Relaxed structures: P63/mmc Re(10-10) on P212121 BaGeO3(001)

2 cells of Re(10-10) on 1 of BaGeO3(001), with [0001] along [100]; the film is strained by +3.6% and +3.3% in the plane and −1.9% along its normal. The learned potential PET-MAD placed the film on the substrate, for up to three pairs of terminations. DFT then relaxed up to 6 Å on each side of the interface, with the rest of the substrate held and the rest of the film rigid, and the same atoms of each slab alone.

The interface (Ba6Ge6O18Re20), relaxed in r2SCAN+rVV10:
50
Lattice="4.5937 0 0 0 5.7 0 0 0 43.2" pbc="T T F"
O 1.079 5.239 7.11
Ba 3.303 1.008 7.513
O 1.075 2.298 8.041
Ge 0.784 3.985 8.224
O 3.581 4.011 8.563
O 1.282 4.425 9.925
Ge 3.059 4.561 10.193
O 3.354 0.567 10.277
Ba 0.997 1.796 10.997
O 3.405 3.496 11.497
O 1.17 0.644 13.371
Ba 3.554 4.665 13.848
O 1.196 3.449 14.502
Ge 1.488 1.754 14.651
O 3.272 1.648 14.968
O 0.975 1.202 16.293
Ge 3.785 1.097 16.61
O 3.493 5.101 16.759
Ba 1.257 3.885 17.413
O 3.467 2.206 17.89
O 1.145 5.037 19.824
Ba 3.319 0.999 20.198
O 1.071 2.248 20.869
Ge 0.825 3.939 21.124
O 3.669 4.208 21.496
O 1.379 4.401 22.769
Ge 3.12 4.274 23.23
Ba 1.092 1.417 23.758
O 3.448 0.065 24.015
O 3.424 2.788 24.029
Re 3.412 2.865 26.24
Re 3.411 5.685 26.241
Re 1.121 4.281 26.909
Re 1.124 1.432 26.956
Re 3.421 1.428 28.471
Re 3.421 4.278 28.482
Re 1.121 2.861 29.216
Re 1.12 5.694 29.216
Re 3.417 0.005 30.808
Re 3.417 2.851 30.809
Re 1.127 1.428 31.552
Re 1.127 4.278 31.552
Re 3.42 1.428 33.142
Re 3.42 4.278 33.142
Re 1.128 0.003 33.911
Re 1.128 2.853 33.911
Re 3.424 0.007 35.477
Re 3.424 2.857 35.477
Re 1.119 1.42 36.043
Re 1.119 4.27 36.043

The strained slab of P63/mmc Re(10-10) alone (Re20), relaxed in r2SCAN+rVV10:
20
Lattice="4.5937 0 0 0 5.7 0 0 0 23.04" pbc="T T F"
Re 3.417 2.844 6.662
Re 3.417 5.693 6.662
Re 1.121 1.425 7.225
Re 1.121 4.276 7.225
Re 3.417 1.428 8.838
Re 3.417 4.278 8.838
Re 1.12 0.001 9.526
Re 1.12 2.851 9.526
Re 3.417 0 11.168
Re 3.416 2.85 11.168
Re 1.121 1.425 11.89
Re 1.121 4.275 11.89
Re 3.414 1.425 13.479
Re 3.414 4.275 13.479
Re 1.123 0 14.249
Re 1.123 2.85 14.249
Re 3.418 0.004 15.815
Re 3.418 2.854 15.815
Re 1.113 1.417 16.381
Re 1.113 4.267 16.381
